Relaxed surfaces of GdCo3B2 (P6/mmm)

Miller indices refer to the conventional cell with roughly a = 5.1 Å, c = 3.0 Å. A slab's termination, or an adsorbate's site, needn't be the most stable one. Unless it was free, the lattice is the bulk crystal's, which may come from another functional.

A (0001) slab (12 B, 18 Co and 6 Gd atoms), relaxed in RPBE:
36
Lattice="5.0701 0 0 0 8.7832 0 0 0 24.457" pbc="T T F"
Co 0 4.299 8.146
Co 1.389 2.201 8.212
Co 3.681 2.201 8.212
Gd 2.535 5.062 8.616
Gd 0 8.553 8.803
B 2.535 0.815 9.221
B 0 5.856 9.312
B 0 2.85 9.43
B 2.535 7.784 9.441
Co 0 4.406 10.718
Co 1.276 6.665 10.697
Co 3.794 6.665 10.697
Co 1.288 2.083 10.757
Co 3.782 2.083 10.757
Co 2.535 8.781 11.087
B 0 2.839 12.118
Gd 2.535 4.373 12.095
B 0 5.94 12.122
B 2.535 1.548 12.334
B 2.535 7.231 12.337
Gd 0 8.765 12.361
Co 0 4.39 13.368
Co 2.535 0.014 13.738
Co 1.247 6.475 13.699
Co 3.823 6.475 13.699
Co 1.259 2.274 13.758
Co 3.811 2.274 13.758
B 0 3.393 15.015
B 2.535 7.242 15.026
B 2.535 1.464 15.143
B 0 5.207 15.234
Gd 2.535 4.161 15.652
Gd 0 0.671 15.84
Co 1.146 6.592 16.244
Co 3.924 6.592 16.244
Co 2.535 8.691 16.31

A (0001) slab with O added as an adsorbate (24 B, 36 Co, 12 Gd and 1 O atoms, net moment 0.4 μB), relaxed in RPBE with the first 42 atoms held:
73
Lattice="-10.1402 0 0 -5.0701 -8.7832 0 0 0 24.457" pbc="T T F"
Co -10.14 -4.484 6.896
Co -5.07 -4.484 6.896
Co -13.822 -6.583 6.962
Co -11.529 -6.583 6.962
Co -8.752 -6.583 6.962
Co -6.459 -6.583 6.962
Gd -7.605 -3.721 7.366
Gd -2.535 -3.721 7.366
Gd -10.14 -0.23 7.553
Gd -5.07 -0.23 7.553
B -12.675 -7.968 7.971
B -7.605 -7.968 7.971
B -10.14 -2.928 8.062
B -5.07 -2.928 8.062
B -10.14 -5.933 8.18
B -5.07 -5.933 8.18
B -7.605 -0.999 8.191
B -2.535 -0.999 8.191
Co -8.864 -2.118 9.447
Co -6.346 -2.118 9.447
Co -3.794 -2.118 9.447
Co -1.276 -2.118 9.447
Co -13.922 -6.7 9.507
Co -11.428 -6.7 9.507
Co -8.852 -6.7 9.507
Co -6.358 -6.7 9.507
Co -10.14 -4.378 9.468
Co -5.07 -4.378 9.468
Co -7.605 -0.002 9.837
Co -2.535 -0.002 9.837
Gd -12.675 -4.41 10.845
Gd -7.605 -4.41 10.845
B -10.14 -5.944 10.868
B -5.07 -5.944 10.868
B -10.14 -2.844 10.872
B -5.07 -2.844 10.872
B -12.675 -7.236 11.084
B -7.605 -7.236 11.084
B -7.605 -1.553 11.087
B -2.535 -1.553 11.087
Gd -10.14 -0.019 11.111
Gd -5.07 -0.019 11.111
Co -10.14 -4.39 12.117
Co -5.07 -4.402 12.27
Co -6.331 -6.532 12.44
Co -3.809 -6.532 12.44
Co -11.389 -2.314 12.445
Co -8.891 -2.314 12.445
Co -6.323 -2.275 12.435
Co -3.818 -2.275 12.435
Co -12.671 -8.771 12.475
Co -7.61 -8.771 12.475
Co -11.398 -6.498 12.503
Co -8.882 -6.498 12.503
B -5.07 -5.624 13.819
B -10.14 -5.376 13.773
B -5.07 -3.169 13.838
B -7.624 -1.529 13.772
B -2.517 -1.529 13.772
B -12.692 -7.308 13.856
B -7.589 -7.308 13.856
B -10.14 -3.591 13.993
Gd -12.784 -4.616 14.427
Gd -7.496 -4.616 14.427
Gd -10.14 -8.061 14.601
Gd -5.07 -8.059 14.754
Co -11.289 -2.202 14.995
Co -8.992 -2.202 14.995
Co -6.247 -2.099 15.026
Co -3.893 -2.099 15.026
Co -7.629 -0.067 15.035
Co -2.511 -0.067 15.035
O -5.07 -5.707 15.186

A (0001) slab (24 B, 36 Co and 12 Gd atoms), relaxed in RPBE with the first 42 atoms held:
72
Lattice="-10.1402 0 0 -5.0701 -8.7832 0 0 0 24.457" pbc="T T F"
Co -10.14 -4.484 6.896
Co -5.07 -4.484 6.896
Co -13.822 -6.583 6.962
Co -11.529 -6.583 6.962
Co -8.752 -6.583 6.962
Co -6.459 -6.583 6.962
Gd -7.605 -3.721 7.366
Gd -2.535 -3.721 7.366
Gd -10.14 -0.23 7.553
Gd -5.07 -0.23 7.553
B -12.675 -7.968 7.971
B -7.605 -7.968 7.971
B -10.14 -2.928 8.062
B -5.07 -2.928 8.062
B -10.14 -5.933 8.18
B -5.07 -5.933 8.18
B -7.605 -0.999 8.191
B -2.535 -0.999 8.191
Co -8.864 -2.118 9.447
Co -6.346 -2.118 9.447
Co -3.794 -2.118 9.447
Co -1.276 -2.118 9.447
Co -13.922 -6.7 9.507
Co -11.428 -6.7 9.507
Co -8.852 -6.7 9.507
Co -6.358 -6.7 9.507
Co -10.14 -4.378 9.468
Co -5.07 -4.378 9.468
Co -7.605 -0.002 9.837
Co -2.535 -0.002 9.837
Gd -12.675 -4.41 10.845
Gd -7.605 -4.41 10.845
B -10.14 -5.944 10.868
B -5.07 -5.944 10.868
B -10.14 -2.844 10.872
B -5.07 -2.844 10.872
B -12.675 -7.236 11.084
B -7.605 -7.236 11.084
B -7.605 -1.553 11.087
B -2.535 -1.553 11.087
Gd -10.14 -0.019 11.111
Gd -5.07 -0.019 11.111
Co -10.14 -4.393 12.117
Co -5.07 -4.393 12.12
Co -6.315 -2.306 12.447
Co -3.825 -2.306 12.447
Co -12.673 -8.77 12.489
Co -7.607 -8.77 12.489
Co -11.398 -6.511 12.507
Co -8.882 -6.511 12.507
Co -6.329 -6.511 12.508
Co -3.811 -6.511 12.508
Co -11.388 -2.308 12.451
Co -8.893 -2.308 12.451
B -10.14 -5.394 13.761
B -5.07 -5.391 13.764
B -7.594 -1.545 13.778
B -2.546 -1.545 13.778
B -12.673 -7.319 13.893
B -7.608 -7.319 13.893
B -10.14 -3.581 13.984
B -5.07 -3.571 13.979
Gd -12.672 -4.623 14.401
Gd -7.608 -4.623 14.401
Gd -10.14 -8.135 14.575
Gd -5.07 -8.104 14.587
Co -11.285 -2.188 14.991
Co -8.996 -2.188 14.991
Co -6.22 -2.202 15.005
Co -3.92 -2.202 15.005
Co -7.606 -0.094 15.059
Co -2.535 -0.094 15.059
